Relaxed structures from a DFT study of interstitial O in amorphous In-Ga-Zn oxide (In:Ga:Zn = 1:1:4)

They can include metastable forms and reference structures, such as a clean host or a free molecule. Learned potentials proposed many of the starting structures, and made any amorphous part.

A periodic cell (Ga12In12O85Zn48), relaxed in r2SCAN:
157
Lattice="12.5053 0 0 0 12.5053 0 0 0 12.5053" pbc="T T T"
O 0.458 7.811 0.039
O 1.123 1.879 0.317
Zn 11.105 7.308 0.377
O 9.914 5.651 0.532
Ga 3.667 5.189 0.615
In 7.802 5.35 0.563
Zn 3.608 8.407 0.562
O 5.237 10.96 0.556
O 5.51 8.002 0.727
Zn 1.157 9.46 0.771
Zn 6.674 9.649 0.761
O 10.616 12.274 0.839
O 1.764 5.3 1.032
O 5.998 2.78 1.131
Ga 7.501 1.743 1.203
O 0.56 11.201 1.207
In 10.903 1.846 1.35
Zn 1.211 3.499 1.396
Zn 1.455 0.401 1.637
O 8.982 2.729 1.663
O 2.363 8.39 2.043
O 3.299 0.719 2.053
Zn 1.11 6.817 2.137
O 11.835 3.59 2.182
In 5.077 12.194 2.153
Zn 10.67 5.119 2.289
O 11.652 6.826 2.281
O 4.286 5.253 2.396
O 7.081 5.84 2.414
Zn 5.49 6.973 2.42
Zn 5.886 4.097 2.54
O 7.007 0.58 2.616
O 7.122 9.695 2.574
O 12.37 0.896 2.783
In 11.543 11.429 2.864
O 1.951 3.251 3.334
O 12.007 9.395 3.386
Zn 8.811 3.225 3.614
O 9.609 11.159 3.649
Ga 11.009 7.868 3.663
O 9.182 8.002 3.652
Zn 2.982 1.617 3.775
Ga 8.494 9.706 3.809
Zn 8.633 0.27 3.945
Zn 2.992 4.843 3.888
O 9.576 4.981 3.897
Zn 2.93 8.186 3.886
In 12.476 2.802 3.998
O 6.917 3.335 3.979
Zn 8.15 6.326 3.985
O 4.886 7.914 4.017
Zn 5.805 9.625 4.05
O 9.935 1.717 4.062
O 1.794 6.468 4.121
O 5.059 11.402 4.059
Zn 6.199 1.505 4.233
O 4.53 2.217 4.727
Zn 0.627 9.674 4.942
O 2.432 0.264 5.122
O 11.37 6.895 5.189
O 2.576 9.611 5.177
O 7.381 9.904 5.294
Zn 3.607 11.266 5.291
O 12.232 11.39 5.281
Zn 5.801 4.095 5.405
O 12.281 4.439 5.438
O 7.415 0.658 5.516
O 4.115 5.17 5.503
O 6.857 5.899 5.456
Ga 0.595 6.245 5.539
Zn 10.344 5.019 5.713
Zn 5.096 6.92 5.717
O 12.385 1.788 5.784
Zn 10.45 1.653 5.932
Ga 0.832 0.21 5.986
O 0.677 8.216 6.316
O 9.909 9.284 6.466
Zn 10.712 11.058 6.504
In 6.694 11.46 6.508
Zn 4.176 1.919 6.575
O 9.518 3.283 6.67
Zn 11.294 8.036 6.857
O 4.784 10.65 6.901
O 9.798 0.215 7.035
O 2.406 2.92 6.962
O 5.986 2.955 6.99
Zn 0.453 3.359 7.029
Zn 3.029 4.734 7.047
Ga 7.658 6.115 7.111
O 9.496 6.214 7.071
In 7.902 1.999 7.225
O 1.265 5.691 7.25
In 2.434 8.828 7.219
O 4.232 7.745 7.303
O 7.059 7.837 7.383
Ga 8.482 8.975 7.522
O 1.001 0.248 7.789
O 6.796 0.443 8.114
O 3.987 0.869 8.197
O 7.389 10.301 8.204
Zn 2.165 1.606 8.419
In 5.588 9.051 8.422
O 11.324 10.786 8.391
Zn 3.815 11.491 8.428
O 7.057 5.108 8.487
Zn 10.183 3.522 8.554
Zn 5.552 3.91 8.632
O 2.253 10.358 8.636
O 12.021 3.029 8.678
O 11.781 7.526 8.784
O 3.849 4.849 8.861
Ga 0.793 6.448 8.889
Zn 10.099 6.577 8.907
In 10.291 0.164 9.078
Zn 3.871 6.741 9.11
Zn 0.559 11.436 9.083
O 9.063 1.97 9.161
O 2.142 7.702 9.194
O 9.156 8.343 9.259
O 6.852 0.283 9.571
Zn 5.006 1.055 9.85
O 9.883 4.976 9.841
O 4.983 10.612 9.84
O 5.301 7.643 9.973
In 10.95 9.465 9.982
Zn 7.903 5.167 10.13
Zn 7.402 10.991 10.064
O 2.05 2.344 10.167
O 5.891 2.749 10.156
Zn 2.69 4.167 10.27
O 1.052 5.298 10.306
Zn 1.911 9.288 10.332
O 11.995 0.328 10.386
O 9.447 11.259 10.413
Zn 7.776 2.059 10.622
In 0.041 2.344 10.615
O 0.226 10.235 10.789
Ga 8.489 8.318 11.061
O 3.906 0.322 11.267
O 7.574 6.764 11.407
O 7.409 9.702 11.504
Ga 4.257 11.039 11.506
O 8.045 3.877 11.586
Ga 5.564 6.985 11.634
Zn 10.075 4.251 11.653
O 10.176 8.518 11.739
Zn 1.473 6.4 11.812
O 11.039 2.695 11.93
Zn 5.518 3.41 11.885
O 2.889 9.816 11.915
Zn 2.864 1.735 11.976
O 3.515 3.658 12.048
O 3.481 6.7 11.976
Zn 12.129 11.728 12.024
Zn 9.181 12.054 12.122
O 7.778 0.816 12.154
O 5.65 5.309 12.444

A periodic cell (Ga12In12O85Zn48), relaxed in HSE06:
157
Lattice="12.5053 0 0 0 12.5053 0 0 0 12.5053" pbc="T T T"
O 0.454 7.803 0.041
O 1.131 1.862 0.342
Zn 11.101 7.317 0.388
O 9.905 5.659 0.545
Zn 3.588 8.398 0.54
O 5.229 10.982 0.547
Ga 3.662 5.186 0.606
In 7.8 5.381 0.552
O 5.491 8.004 0.715
Zn 1.158 9.459 0.765
Zn 6.643 9.653 0.756
O 10.625 12.283 0.819
O 1.764 5.288 1.029
O 6.021 2.785 1.124
Ga 7.505 1.732 1.208
O 0.55 11.195 1.203
In 10.926 1.845 1.33
Zn 1.209 3.487 1.412
Zn 1.452 0.392 1.652
O 9.005 2.674 1.674
O 2.36 8.388 2.034
O 3.292 0.699 2.089
Zn 1.111 6.813 2.13
O 11.831 3.579 2.199
In 5.061 12.191 2.151
Zn 10.679 5.122 2.295
O 11.651 6.834 2.29
O 4.285 5.245 2.38
O 7.085 5.844 2.4
Zn 5.486 6.968 2.406
Zn 5.896 4.1 2.525
O 6.979 0.576 2.612
O 7.132 9.652 2.56
O 12.344 0.883 2.784
In 11.527 11.424 2.827
O 1.944 3.239 3.352
O 11.992 9.413 3.397
Zn 8.816 3.216 3.611
O 9.599 11.156 3.594
Ga 11.013 7.875 3.669
O 9.191 8.004 3.663
Zn 2.987 1.61 3.802
Ga 8.496 9.702 3.788
Zn 2.994 4.842 3.88
O 9.573 4.977 3.896
Zn 2.932 8.187 3.875
Zn 8.632 0.262 3.952
In 12.474 2.795 4
O 6.915 3.341 3.974
Zn 8.151 6.322 3.979
O 4.885 7.904 4.008
Zn 5.819 9.614 4.036
O 5.033 11.365 4.021
O 9.916 1.71 4.098
O 1.793 6.464 4.117
Zn 6.215 1.51 4.239
O 4.541 2.197 4.744
Zn 0.624 9.69 4.949
O 2.427 0.255 5.147
O 11.378 6.902 5.191
O 2.573 9.601 5.174
O 7.389 9.925 5.269
Zn 3.604 11.254 5.272
O 12.235 11.39 5.318
Zn 5.817 4.09 5.418
O 12.278 4.439 5.433
O 7.41 0.638 5.527
O 4.12 5.158 5.5
O 6.863 5.902 5.468
Ga 0.595 6.244 5.531
Zn 10.344 5.021 5.709
Zn 5.091 6.909 5.705
O 12.388 1.79 5.777
Ga 0.829 0.214 6.003
Zn 10.454 1.657 5.952
O 0.684 8.22 6.314
O 9.908 9.284 6.495
Zn 10.714 11.057 6.526
In 6.707 11.441 6.512
Zn 4.185 1.929 6.593
O 9.492 3.27 6.684
Zn 11.306 8.041 6.859
O 4.802 10.65 6.895
O 2.409 2.924 6.979
O 6.005 2.955 7.006
Zn 0.457 3.36 7.02
Zn 3.031 4.736 7.048
O 9.803 0.215 7.055
Ga 7.66 6.12 7.119
O 9.495 6.202 7.079
In 7.9 1.978 7.227
O 1.27 5.702 7.237
In 2.437 8.825 7.207
O 4.236 7.759 7.295
O 7.072 7.842 7.392
Ga 8.496 8.965 7.556
O 0.985 0.273 7.803
O 6.822 0.418 8.114
O 3.995 0.864 8.207
O 7.386 10.286 8.207
Zn 2.182 1.602 8.427
In 5.591 9.046 8.416
O 11.311 10.781 8.413
Zn 3.829 11.48 8.417
O 7.051 5.136 8.504
Zn 10.158 3.518 8.558
Zn 5.569 3.917 8.645
O 2.247 10.363 8.601
O 12.007 3.061 8.666
O 11.788 7.524 8.783
O 3.857 4.855 8.858
Ga 0.805 6.461 8.874
Zn 10.117 6.572 8.905
In 10.274 0.153 9.086
Zn 3.875 6.75 9.1
Zn 0.548 11.436 9.066
O 9.057 1.955 9.171
O 2.147 7.714 9.176
O 9.169 8.34 9.279
O 6.84 0.27 9.539
O 9.875 4.981 9.846
O 4.971 10.598 9.839
Zn 5.012 1.055 9.859
O 5.302 7.649 9.971
In 10.952 9.469 9.995
Zn 7.908 5.182 10.141
Zn 7.406 10.989 10.059
O 2.018 2.358 10.169
O 5.9 2.747 10.166
Zn 2.685 4.174 10.261
O 1.061 5.317 10.288
Zn 1.919 9.309 10.306
O 11.967 0.345 10.379
O 9.446 11.258 10.415
Zn 7.774 2.062 10.633
In 0.014 2.35 10.57
O 0.225 10.242 10.779
Ga 8.496 8.334 11.075
O 3.892 0.323 11.261
O 7.575 6.786 11.415
O 7.429 9.72 11.518
Ga 4.25 11.046 11.5
O 8.048 3.893 11.604
Ga 5.56 6.992 11.628
Zn 10.071 4.261 11.661
O 10.18 8.534 11.747
Zn 1.465 6.389 11.816
O 11.091 2.74 11.943
Zn 5.523 3.423 11.89
O 2.886 9.82 11.902
Zn 2.841 1.746 11.955
O 3.523 3.662 12.036
O 3.477 6.689 11.969
Zn 12.134 11.737 12.012
Zn 9.17 12.043 12.13
O 7.78 0.815 12.157
O 5.657 5.323 12.436

A periodic cell (Ga12In12O85Zn48, charge -1, net moment 1 μB), relaxed in r2SCAN:
157
Lattice="12.5053 0 0 0 12.5053 0 0 0 12.5053" pbc="T T T"
O 0.463 7.905 0.022
O 1.207 1.857 0.278
Zn 11.12 7.341 0.358
Zn 3.512 8.479 0.536
O 5.365 11.043 0.506
In 7.809 5.394 0.588
O 9.935 5.686 0.574
Ga 3.716 5.205 0.651
O 5.465 8.094 0.677
Zn 6.734 9.658 0.664
O 10.665 12.3 0.83
O 1.786 5.265 1.043
O 8.589 10.157 1.024
O 6.076 2.823 1.157
Ga 7.514 1.692 1.272
In 10.913 1.854 1.315
Zn 0.882 9.305 1.318
O 0.556 11.172 1.265
Zn 1.26 3.451 1.397
Zn 1.454 0.378 1.61
O 9.007 2.687 1.702
O 3.298 0.742 2.008
O 2.386 8.3 2.129
In 5.041 12.174 2.143
O 11.87 3.58 2.203
Zn 10.716 5.118 2.301
Zn 1.207 6.64 2.295
O 11.752 6.803 2.267
O 4.3 5.284 2.434
O 7.079 5.926 2.419
Zn 5.68 7.292 2.479
Zn 5.9 4.175 2.559
O 6.808 9.297 2.629
O 6.968 0.53 2.675
O 12.39 0.944 2.791
Ga 8.606 9.693 2.852
In 11.497 11.518 2.872
O 12.094 9.405 3.26
O 1.988 3.276 3.361
O 9.234 8.023 3.402
Zn 8.826 3.143 3.648
Ga 11.054 7.884 3.6
O 9.562 11.086 3.58
Zn 2.986 1.604 3.752
O 9.607 4.92 3.899
Zn 8.229 6.315 3.944
In 0.024 2.821 4.027
O 6.923 3.348 3.971
Zn 3.116 4.817 3.971
Zn 2.978 8.163 3.986
O 4.931 11.35 4.005
Zn 8.532 0.085 4.173
Zn 6.204 1.534 4.239
O 9.814 1.566 4.152
O 1.845 6.422 4.229
O 4.917 7.95 4.165
Zn 5.85 9.689 4.295
O 4.516 2.218 4.723
O 2.321 0.24 5.016
Zn 0.544 9.664 4.986
O 11.357 6.899 5.117
O 2.488 9.592 5.226
Zn 3.51 11.263 5.271
O 12.139 11.389 5.276
O 6.998 5.835 5.445
O 7.341 10.237 5.387
Zn 5.946 4.094 5.497
O 12.271 4.45 5.488
O 7.304 0.702 5.647
O 4.229 5.163 5.601
Ga 0.573 6.267 5.599
Zn 10.318 4.944 5.741
O 12.335 1.797 5.808
Zn 5.204 6.938 5.832
Ga 0.773 0.206 5.967
Zn 10.392 1.672 5.985
O 0.587 8.209 6.364
O 9.909 9.292 6.371
Zn 10.629 11.082 6.55
Zn 4.19 1.994 6.567
Ga 8.154 9.226 6.73
O 9.45 3.261 6.76
In 6.466 11.67 6.78
Zn 11.133 7.925 6.861
O 4.641 10.677 6.881
O 2.407 2.947 6.961
O 9.714 0.252 7.135
O 6.024 2.931 7.094
Zn 0.458 3.367 7.062
Zn 3.056 4.76 7.097
Ga 7.735 6.171 7.113
O 9.572 6.234 7.069
O 6.948 7.861 7.088
O 1.276 5.703 7.303
In 2.363 8.823 7.287
O 4.186 7.774 7.377
In 7.879 1.848 7.456
O 1.066 0.204 7.757
O 4.029 0.854 8.116
O 7.355 10.223 8.111
Zn 2.205 1.594 8.399
O 11.26 10.836 8.405
Zn 3.7 11.491 8.433
O 7.046 5.259 8.522
In 5.625 9.014 8.481
O 6.862 0.302 8.622
Zn 10.197 3.521 8.588
O 12.037 3.027 8.705
Zn 5.619 3.951 8.713
O 2.198 10.343 8.719
O 11.743 7.507 8.789
O 3.88 4.844 8.916
Ga 0.752 6.447 8.944
Zn 10.008 6.64 8.984
Zn 0.514 11.444 9.093
In 10.253 0.152 9.2
Zn 3.8 6.753 9.155
O 9.092 1.979 9.302
O 2.083 7.713 9.274
O 9.088 8.306 9.3
Zn 5.269 0.981 9.646
O 5.1 10.749 9.743
O 9.896 4.986 9.843
In 10.851 9.427 9.915
Zn 7.396 11.144 9.86
O 5.287 7.602 9.97
O 2.087 2.343 10.139
O 6.037 2.7 10.184
Zn 7.918 5.233 10.164
Zn 2.689 4.183 10.316
O 12.012 0.327 10.411
O 1.046 5.306 10.371
Zn 1.809 9.294 10.476
O 9.303 11.298 10.481
In 0.086 2.327 10.633
Zn 7.915 2.122 10.828
O 0.113 10.232 10.754
Ga 8.443 8.386 11.05
O 4.112 0.396 11.157
O 7.151 9.659 11.249
Ga 4.383 11.092 11.445
O 7.562 6.802 11.47
O 8.109 3.947 11.623
Zn 10.14 4.334 11.664
Ga 5.556 7.007 11.653
O 10.15 8.533 11.744
O 3.035 9.888 11.826
Zn 2.956 1.705 11.91
Zn 5.536 3.379 11.898
Zn 1.46 6.429 11.886
O 11.118 2.788 11.952
O 3.471 6.716 12.016
Zn 12.087 11.635 12.047
O 3.55 3.661 12.064
O 7.84 0.779 12.216
O 5.651 5.313 12.443
Zn 9.011 11.704 12.411

A periodic cell (Ga12In12O85Zn48, charge -1, net moment 1 μB), relaxed in HSE06:
157
Lattice="12.5053 0 0 0 12.5053 0 0 0 12.5053" pbc="T T T"
O 0.365 7.886 0.025
O 1.171 1.839 0.286
O 5.374 11.134 0.402
Zn 11.066 7.339 0.453
Zn 3.482 8.464 0.534
Zn 6.652 9.713 0.53
In 7.797 5.381 0.614
O 9.921 5.69 0.602
Ga 3.672 5.164 0.681
O 5.431 8.109 0.664
O 8.725 10 0.843
O 10.706 12.326 0.814
O 1.741 5.248 1.039
O 6.102 2.79 1.162
Ga 7.542 1.675 1.284
In 10.932 1.854 1.316
Zn 0.84 9.281 1.328
O 0.557 11.162 1.285
Zn 1.239 3.431 1.41
Zn 1.441 0.375 1.642
O 9.029 2.668 1.718
O 3.296 0.797 1.947
O 2.349 8.278 2.115
In 5.027 12.229 2.052
O 11.858 3.564 2.231
Zn 10.709 5.101 2.331
Zn 1.213 6.603 2.332
O 11.759 6.773 2.324
O 4.237 5.134 2.437
O 7.071 5.932 2.43
Zn 5.871 7.477 2.479
Zn 5.882 4.157 2.554
O 6.876 9.317 2.569
O 6.943 0.524 2.672
Ga 8.664 9.59 2.717
O 12.359 0.94 2.805
In 11.485 11.516 2.858
O 12.075 9.4 3.267
O 1.968 3.272 3.371
O 9.263 7.967 3.376
O 9.523 11.044 3.429
Ga 11.072 7.869 3.64
Zn 2.997 1.617 3.72
Zn 8.82 3.098 3.668
O 4.827 11.267 3.805
O 9.608 4.878 3.932
Zn 3.029 8.172 3.945
In 0.04 2.83 4.04
O 6.914 3.365 3.987
Zn 3.117 4.806 4.003
Zn 8.228 6.257 3.962
O 9.724 1.476 4.168
O 1.861 6.418 4.247
O 4.96 7.964 4.159
Zn 5.891 9.75 4.227
Zn 8.469 12.485 4.174
Zn 6.225 1.544 4.259
O 4.513 2.157 4.737
O 2.223 0.23 4.884
Zn 0.561 9.675 4.976
Zn 3.474 11.306 5.137
O 11.376 6.918 5.169
O 2.496 9.588 5.183
O 12.111 11.383 5.269
O 7.317 10.281 5.412
Zn 5.976 4.118 5.531
O 12.281 4.459 5.497
O 7.014 5.867 5.496
O 4.25 5.169 5.625
Ga 0.597 6.284 5.617
O 7.273 0.669 5.68
O 12.288 1.801 5.79
Zn 10.341 4.947 5.764
Zn 5.218 6.968 5.836
Ga 0.745 0.22 5.923
Zn 10.348 1.659 5.965
O 0.64 8.225 6.371
O 9.9 9.297 6.403
Zn 4.199 2.006 6.583
Zn 10.627 11.088 6.562
Ga 8.136 9.251 6.703
O 4.548 10.856 6.743
O 9.42 3.236 6.773
In 6.414 11.662 6.821
O 2.381 2.944 6.941
Zn 11.193 7.986 6.891
O 6.042 2.927 7.111
Zn 0.432 3.352 7.064
Zn 3.054 4.738 7.096
O 9.602 6.201 7.116
O 9.704 0.252 7.156
Ga 7.772 6.162 7.158
O 7.038 7.86 7.204
In 2.442 8.865 7.242
O 1.301 5.714 7.3
O 4.284 7.869 7.406
In 7.873 1.816 7.465
O 1.067 0.23 7.705
O 4.011 0.894 8.14
O 7.36 10.231 8.113
Zn 2.192 1.612 8.399
O 11.265 10.857 8.405
Zn 3.669 11.507 8.364
Zn 10.158 3.519 8.598
O 7.079 5.24 8.553
O 6.851 0.286 8.66
O 11.999 3.006 8.704
Zn 5.642 3.949 8.735
In 5.765 8.957 8.692
O 2.148 10.361 8.665
O 11.797 7.534 8.791
O 3.89 4.834 8.904
Ga 0.807 6.492 8.926
Zn 10.123 6.609 8.993
Zn 0.518 11.46 9.041
Zn 3.827 6.751 9.088
In 10.309 0.2 9.18
O 2.142 7.742 9.232
O 9.08 1.957 9.315
O 9.241 8.264 9.491
Zn 5.242 0.994 9.658
O 4.955 10.681 9.674
Zn 7.508 11.199 9.825
O 9.892 4.981 9.873
O 5.319 7.465 10.008
In 10.824 9.532 9.967
O 2.05 2.375 10.136
O 6.039 2.693 10.213
Zn 7.929 5.267 10.206
Zn 2.688 4.203 10.315
O 12.051 0.335 10.388
O 1.067 5.353 10.352
Zn 1.823 9.328 10.41
O 9.402 11.308 10.466
In 0.069 2.34 10.627
Zn 7.908 2.127 10.846
O 0.094 10.217 10.769
O 4.038 0.385 11.114
Ga 8.393 8.402 11.121
O 7.103 9.663 11.055
Ga 4.327 11.09 11.385
O 7.561 6.807 11.534
O 8.111 3.951 11.653
Zn 10.128 4.328 11.692
Ga 5.502 6.952 11.717
O 3.008 9.874 11.819
Zn 2.917 1.707 11.906
Zn 5.519 3.366 11.926
Zn 1.424 6.431 11.913
O 11.135 2.799 11.964
O 9.998 8.712 12.041
O 3.538 3.65 12.06
O 3.451 6.679 12.055
Zn 12.14 11.662 12.05
O 7.88 0.762 12.232
Zn 9.091 11.725 12.385
O 5.651 5.281 12.494

A periodic cell (Ga12In12O85Zn48, charge -1, net moment 1 μB), relaxed in HSE06:
157
Lattice="12.5053 0 0 0 12.5053 0 0 0 12.5053" pbc="T T T"
O 0.394 7.886 0.035
O 1.199 1.834 0.292
Zn 11.072 7.355 0.424
O 5.332 11.103 0.442
Zn 3.479 8.473 0.519
Ga 3.691 5.189 0.641
In 7.807 5.395 0.598
O 9.927 5.697 0.589
Zn 6.63 9.677 0.596
O 5.412 8.052 0.72
O 10.703 12.344 0.817
O 8.805 10.004 0.88
O 1.778 5.252 1.048
O 6.091 2.794 1.149
Ga 7.535 1.677 1.281
In 10.935 1.869 1.319
Zn 0.845 9.29 1.332
O 0.555 11.168 1.285
Zn 1.255 3.434 1.398
Zn 1.461 0.374 1.637
O 9.024 2.675 1.708
O 3.309 0.745 2.008
O 2.361 8.287 2.118
In 5.042 12.172 2.112
O 11.875 3.576 2.228
Zn 10.714 5.109 2.319
Zn 1.207 6.622 2.314
O 11.754 6.786 2.311
O 4.306 5.283 2.422
O 7.075 5.893 2.42
Zn 5.904 4.132 2.544
Zn 5.546 7.127 2.46
O 6.905 9.479 2.544
O 6.952 0.531 2.673
O 12.385 0.95 2.808
Ga 8.681 9.629 2.769
In 11.5 11.531 2.856
O 12.081 9.403 3.271
O 2.004 3.282 3.363
O 9.257 7.986 3.398
O 9.561 11.071 3.476
Ga 11.07 7.873 3.636
Zn 3.004 1.601 3.748
Zn 8.825 3.118 3.659
O 9.605 4.9 3.915
Zn 8.218 6.285 3.944
O 4.888 11.294 3.918
In 0.062 2.837 4.034
O 6.918 3.346 3.984
Zn 3.124 4.825 3.986
Zn 3.003 8.184 3.963
O 4.943 7.936 4.135
Zn 8.49 0.017 4.16
O 9.75 1.509 4.158
O 1.856 6.423 4.237
Zn 5.911 9.693 4.19
Zn 6.218 1.53 4.263
O 4.523 2.2 4.734
O 2.285 0.241 4.983
Zn 0.555 9.681 4.984
O 11.372 6.914 5.161
O 2.493 9.592 5.204
Zn 3.504 11.28 5.213
O 12.13 11.392 5.284
O 7.319 10.243 5.409
Zn 5.965 4.1 5.519
O 12.283 4.461 5.486
O 7.007 5.847 5.473
O 4.245 5.17 5.609
Ga 0.592 6.281 5.611
O 7.282 0.662 5.671
Zn 10.334 4.957 5.748
O 12.311 1.808 5.786
Zn 5.223 6.962 5.833
Ga 0.757 0.223 5.952
Zn 10.367 1.668 5.963
O 0.626 8.222 6.367
O 9.9 9.292 6.403
Zn 4.19 2.007 6.577
Zn 10.628 11.083 6.561
Ga 8.138 9.229 6.712
O 9.419 3.238 6.762
O 4.59 10.757 6.826
In 6.437 11.64 6.798
Zn 11.182 7.976 6.891
O 2.391 2.955 6.955
O 9.713 0.256 7.143
O 6.04 2.923 7.108
Zn 0.442 3.363 7.059
Zn 3.06 4.755 7.097
Ga 7.753 6.156 7.138
O 9.583 6.206 7.102
O 6.993 7.848 7.149
O 1.296 5.717 7.298
In 2.409 8.849 7.261
O 4.236 7.826 7.393
In 7.875 1.811 7.456
O 1.036 0.244 7.74
O 4.011 0.876 8.124
O 7.353 10.205 8.12
Zn 2.199 1.607 8.399
O 11.252 10.845 8.412
Zn 3.68 11.498 8.4
O 7.058 5.255 8.546
O 6.857 0.275 8.635
Zn 10.153 3.525 8.585
In 5.683 8.982 8.582
O 12 3.04 8.697
Zn 5.637 3.947 8.726
O 2.151 10.361 8.673
O 11.779 7.522 8.792
O 3.89 4.843 8.91
Ga 0.787 6.479 8.929
Zn 10.083 6.626 8.986
Zn 3.815 6.755 9.135
Zn 0.502 11.454 9.057
In 10.282 0.181 9.178
O 2.117 7.736 9.245
O 9.081 1.96 9.308
O 9.193 8.279 9.452
Zn 5.257 0.982 9.638
O 4.999 10.698 9.703
Zn 7.454 11.156 9.845
O 9.881 4.987 9.86
O 5.307 7.541 10
In 10.809 9.519 9.98
O 2.044 2.375 10.134
O 6.04 2.687 10.2
Zn 7.922 5.266 10.192
Zn 2.683 4.2 10.31
O 12.02 0.345 10.394
O 1.057 5.341 10.355
Zn 1.804 9.324 10.423
O 9.37 11.304 10.462
In 0.056 2.345 10.605
Zn 7.91 2.123 10.839
O 0.09 10.231 10.768
O 4.05 0.388 11.104
Ga 8.403 8.414 11.119
O 7.124 9.682 11.17
Ga 4.332 11.095 11.403
O 7.556 6.815 11.52
O 8.106 3.954 11.643
Zn 10.129 4.335 11.676
Ga 5.528 6.987 11.696
O 3.003 9.88 11.812
Zn 2.919 1.704 11.881
Zn 5.526 3.371 11.907
Zn 1.428 6.43 11.903
O 11.162 2.828 11.976
O 3.446 6.693 12.015
O 10.043 8.697 11.97
O 3.544 3.653 12.059
Zn 12.129 11.671 12.051
O 7.874 0.764 12.231
Zn 9.086 11.724 12.378
O 5.644 5.296 12.46

A periodic cell (Ga12In12O85Zn48, charge -2), relaxed in r2SCAN:
157
Lattice="12.5053 0 0 0 12.5053 0 0 0 12.5053" pbc="T T T"
O 5.698 5.233 0.035
O 1.153 1.903 0.297
Zn 11.161 7.362 0.389
O 5.299 11.045 0.426
Zn 6.678 9.709 0.495
In 7.855 5.373 0.648
O 9.968 5.676 0.605
O 5.516 8.074 0.647
Zn 3.6 8.403 0.559
Ga 3.691 5.149 0.706
O 10.686 12.318 0.831
Zn 1.147 9.439 0.907
O 8.558 10.059 0.851
O 1.756 5.285 1.048
O 6.048 2.74 1.201
O 0.58 11.205 1.235
Ga 7.526 1.661 1.299
In 10.902 1.859 1.333
Zn 1.223 3.487 1.427
Zn 1.423 0.416 1.642
O 8.991 2.697 1.724
O 3.293 0.824 1.905
O 2.394 8.355 2.084
In 5.028 12.219 2.056
O 11.844 3.582 2.232
Zn 10.734 5.15 2.349
Zn 1.204 6.746 2.25
O 11.754 6.839 2.274
O 4.248 5.133 2.461
O 7.07 5.916 2.458
Zn 5.897 7.489 2.527
Zn 5.894 4.158 2.568
O 6.953 0.501 2.689
O 6.795 9.283 2.661
Ga 8.584 9.643 2.664
O 12.347 0.938 2.81
In 11.479 11.481 2.855
O 9.223 7.994 3.336
O 1.966 3.297 3.372
O 12.032 9.447 3.353
O 9.498 11.045 3.456
Ga 11.034 7.922 3.608
Zn 2.997 1.644 3.693
Zn 8.815 3.119 3.682
O 4.82 11.312 3.848
O 9.6 4.9 3.924
Zn 3.001 8.209 3.937
In 0.03 2.82 4.047
O 6.909 3.351 4.007
Zn 3.09 4.854 4.002
Zn 8.239 6.317 3.971
O 9.722 1.493 4.168
O 1.843 6.457 4.208
O 4.913 7.955 4.192
Zn 8.473 12.473 4.212
Zn 6.213 1.525 4.258
Zn 5.84 9.751 4.287
O 4.502 2.138 4.746
O 2.178 0.264 4.835
Zn 0.521 9.672 5.017
O 11.358 6.925 5.121
Zn 3.423 11.35 5.135
O 2.464 9.618 5.181
O 12.093 11.402 5.31
O 7.284 10.287 5.447
Zn 5.967 4.133 5.53
O 12.276 4.471 5.482
O 7.014 5.883 5.495
O 4.245 5.179 5.621
Ga 0.587 6.306 5.592
O 7.268 0.672 5.69
O 12.281 1.817 5.828
Zn 10.336 4.948 5.753
Ga 0.736 0.229 5.936
Zn 5.217 6.998 5.877
Zn 10.344 1.659 5.971
O 0.63 8.2 6.394
O 9.89 9.295 6.388
Zn 4.202 1.981 6.595
Zn 10.608 11.082 6.575
Ga 8.126 9.259 6.74
O 4.469 10.896 6.736
O 9.43 3.252 6.767
In 6.359 11.668 6.833
O 2.381 2.928 6.936
Zn 11.146 7.942 6.868
O 6.026 2.924 7.104
Zn 0.437 3.39 7.071
Zn 3.058 4.724 7.079
O 9.621 6.215 7.098
O 9.695 0.257 7.169
Ga 7.782 6.175 7.159
O 7.022 7.862 7.243
In 2.471 8.867 7.231
O 1.284 5.678 7.289
O 4.295 7.864 7.431
In 7.868 1.819 7.477
O 1.106 0.205 7.712
O 7.358 10.281 8.123
O 4.011 0.89 8.171
Zn 2.182 1.616 8.412
O 11.271 10.852 8.414
Zn 3.629 11.499 8.387
O 7.132 5.18 8.535
Zn 10.171 3.533 8.589
O 6.827 0.293 8.7
O 12.011 3.002 8.707
Zn 5.652 3.937 8.739
O 2.125 10.327 8.689
O 11.781 7.519 8.795
O 3.899 4.807 8.887
Ga 0.789 6.456 8.92
In 5.915 8.941 8.909
Zn 10.056 6.643 9.014
Zn 3.835 6.734 9.041
Zn 0.525 11.462 9.069
In 10.323 0.204 9.204
O 9.082 1.977 9.318
O 2.138 7.691 9.255
O 9.127 8.3 9.314
Zn 5.226 0.98 9.704
O 4.841 10.618 9.725
Zn 7.59 11.245 9.824
O 9.924 4.986 9.867
In 10.885 9.43 9.922
O 5.356 7.318 10
O 2.084 2.355 10.156
O 6.034 2.686 10.224
Zn 7.944 5.258 10.208
Zn 2.731 4.177 10.31
O 1.068 5.284 10.335
O 12.08 0.358 10.391
Zn 1.805 9.268 10.405
O 9.419 11.327 10.511
In 0.093 2.378 10.658
O 0.132 10.244 10.779
Zn 7.924 2.125 10.859
O 7.087 9.586 10.911
Ga 8.478 8.392 11.081
O 4.017 0.374 11.16
Ga 4.24 11.067 11.425
O 7.612 6.794 11.534
O 8.125 3.943 11.651
Zn 10.154 4.344 11.688
Ga 5.575 6.884 11.725
O 10.201 8.492 11.723
Zn 1.503 6.391 11.85
O 11.076 2.758 11.945
Zn 5.544 3.339 11.948
O 2.901 9.838 11.916
Zn 2.928 1.71 11.976
Zn 12.087 11.69 12.031
O 3.553 3.646 12.071
O 3.511 6.65 12.057
O 7.855 0.762 12.235
Zn 9.043 11.684 12.448
O 0.51 7.872 12.473
